Relaxed structures: GaAs0.875P0.125/Al0.1875Ga0.8125As on GaAs(001)

Each layer is strained to the substrate's lattice, and an alloy is one quasirandom cell.

A superlattice of the two layers (Al4As45Ga44P3), relaxed in r2SCAN:
96
Lattice="7.9917 0 0 0 7.9917 0 0 0 33.7637" pbc="T T T"
Ga 4 0 0.678
Ga 7.988 0.001 0.679
Ga 4.043 3.994 0.718
Ga 7.944 3.995 0.715
As 1.997 0.002 2.084
As 5.995 0.002 2.089
As 1.996 3.993 2.082
P 5.996 3.994 2.087
Ga 1.993 2 3.495
Ga 5.998 2.044 3.46
Ga 5.995 5.948 3.452
Ga 1.996 5.991 3.487
As 4.003 2.005 4.88
As 7.984 2.006 4.903
As 4.003 5.986 4.877
As 7.984 5.986 4.882
Ga 0 4.007 6.314
Ga 3.996 3.996 6.293
Ga 4.002 7.991 6.282
Ga 7.984 7.98 6.301
As 2.008 4.006 7.711
As 5.984 4.006 7.711
As 2.007 7.982 7.709
As 5.984 7.982 7.709
Ga 2.001 2.004 9.107
Ga 5.991 1.997 9.098
Ga 2.046 5.988 9.146
Ga 5.947 5.994 9.138
As 4.002 2.005 10.512
As 7.985 2.006 10.51
P 4.004 5.986 10.51
As 7.986 5.987 10.508
Ga 4.04 4.042 11.896
Ga 7.947 3.999 11.935
Ga 3.998 7.945 11.86
Ga 7.99 7.989 11.901
As 2.008 4.007 13.284
P 5.983 4.006 13.281
As 2.008 7.982 13.288
As 5.983 7.984 13.289
Ga 5.981 2.048 14.644
Ga 2.01 2.003 14.683
Ga 5.992 5.945 14.661
Ga 1.998 5.99 14.705
As 4.005 2.008 16.092
As 7.981 2.006 16.069
As 4.006 5.985 16.096
As 7.979 5.987 16.093
Ga 4.008 0.001 17.497
Al 7.98 0.006 17.487
Ga 3.996 3.996 17.515
Ga 7.991 3.991 17.501
As 1.995 0.002 18.895
As 5.997 0.003 18.917
As 1.996 3.994 18.918
As 5.996 3.994 18.921
Ga 2 1.994 20.325
Ga 5.992 1.998 20.334
Ga 1.998 5.998 20.321
Ga 5.993 5.994 20.33
As 0.002 1.996 21.744
As 3.994 1.997 21.744
As 0.002 5.996 21.742
As 3.994 5.995 21.74
Al 0.001 3.996 23.148
Al 0 0 23.15
Ga 3.995 -0.001 23.158
Ga 3.995 3.997 23.156
As 1.995 0 24.565
As 5.996 0 24.565
As 1.996 3.996 24.564
As 5.995 3.996 24.564
Ga 2.001 1.999 25.979
Ga 5.991 1.998 25.981
Ga 2.001 5.993 25.979
Ga 5.991 5.993 25.981
As 0.002 1.993 27.392
As 3.994 1.995 27.397
As 0.002 5.998 27.394
As 3.994 5.996 27.397
Al 0.005 0 28.811
Ga 3.992 0 28.817
Ga 0.001 3.995 28.798
Ga 3.995 3.996 28.804
As 1.996 0 30.239
As 5.997 0.001 30.217
As 1.997 3.995 30.217
As 5.995 3.995 30.213
Ga 2 2.009 31.647
Ga 5.992 1.998 31.63
Ga 1.997 5.982 31.645
Ga 5.995 5.993 31.625
As 4.005 2.008 33.05
As 7.982 2.007 33.047
As 4.006 5.982 33.049
As 7.982 5.984 33.049
